Relaxed crystal structures

Nb4Rh2Te13 (C2/m), relaxed in r2SCAN+rVV10:
{"group": "C2/m", "cell": {"a": 14.207, "b": 3.663, "c": 21.409, "beta": 107.26}, "sites": [["Rh", "4i", 0.2308, 0, 0.2903], ["Nb", "4i", 0.2554, 0, 0.5936], ["Nb", "4i", 0.368, 0, 0.833], ["Te", "2a", 0, 0, 0], ["Te", "4i", 0.0268, 0, 0.8674], ["Te", "4i", 0.1344, 0, 0.4574], ["Te", "4i", 0.1768, 0, 0.7566], ["Te", "4i", 0.206, 0, 0.0919], ["Te", "4i", 0.3843, 0, 0.396], ["Te", "4i", 0.4056, 0, 0.7098]]}

Co2Nb4S13 (C2/m), relaxed in r2SCAN+rVV10:
{"group": "C2/m", "cell": {"a": 12.448, "b": 3.297, "c": 18.712, "beta": 109.58}, "sites": [["Co", "4i", 0.2376, 0, 0.2842], ["Nb", "4i", 0.2558, 0, 0.5905], ["Nb", "4i", 0.3706, 0, 0.8474], ["S", "2a", 0, 0, 0], ["S", "4i", 0.0285, 0, 0.8801], ["S", "4i", 0.1289, 0, 0.4502], ["S", "4i", 0.1794, 0, 0.7594], ["S", "4i", 0.198, 0, 0.0782], ["S", "4i", 0.3778, 0, 0.3956], ["S", "4i", 0.3901, 0, 0.7184]]}

Co2Nb4Te13 (C2/m), relaxed in r2SCAN+rVV10:
{"group": "C2/m", "cell": {"a": 14.12, "b": 3.601, "c": 21.257, "beta": 106.21}, "sites": [["Co", "4i", 0.2271, 0, 0.2891], ["Nb", "4i", 0.2614, 0, 0.592], ["Nb", "4i", 0.3706, 0, 0.8336], ["Te", "2a", 0, 0, 0], ["Te", "4i", 0.0305, 0, 0.8672], ["Te", "4i", 0.1274, 0, 0.4604], ["Te", "4i", 0.1827, 0, 0.7552], ["Te", "4i", 0.2057, 0, 0.0903], ["Te", "4i", 0.3747, 0, 0.3883], ["Te", "4i", 0.4027, 0, 0.7094]]}

Rh2Zr4Te13 (C2/m), relaxed in r2SCAN+rVV10:
{"group": "C2/m", "cell": {"a": 14.356, "b": 3.845, "c": 21.095, "beta": 105.33}, "sites": [["Rh", "4i", 0.2156, 0, 0.2897], ["Zr", "4i", 0.2634, 0, 0.5878], ["Zr", "4i", 0.384, 0, 0.8419], ["Te", "2a", 0, 0, 0], ["Te", "4i", 0.0428, 0, 0.87], ["Te", "4i", 0.1174, 0, 0.4601], ["Te", "4i", 0.1928, 0, 0.7552], ["Te", "4i", 0.2024, 0, 0.0848], ["Te", "4i", 0.3718, 0, 0.3883], ["Te", "4i", 0.4142, 0, 0.7093]]}

Nb4Rh2Te13 (C2/m), relaxed in r2SCAN+D4:
{"group": "C2/m", "cell": {"a": 14.317, "b": 3.671, "c": 21.469, "beta": 107.56}, "sites": [["Rh", "4i", 0.2311, 0, 0.2905], ["Nb", "4i", 0.2551, 0, 0.5934], ["Nb", "4i", 0.3681, 0, 0.8329], ["Te", "2a", 0, 0, 0], ["Te", "4i", 0.0258, 0, 0.8674], ["Te", "4i", 0.1354, 0, 0.457], ["Te", "4i", 0.1779, 0, 0.7563], ["Te", "4i", 0.2049, 0, 0.0923], ["Te", "4i", 0.3835, 0, 0.3966], ["Te", "4i", 0.4043, 0, 0.7099]]}
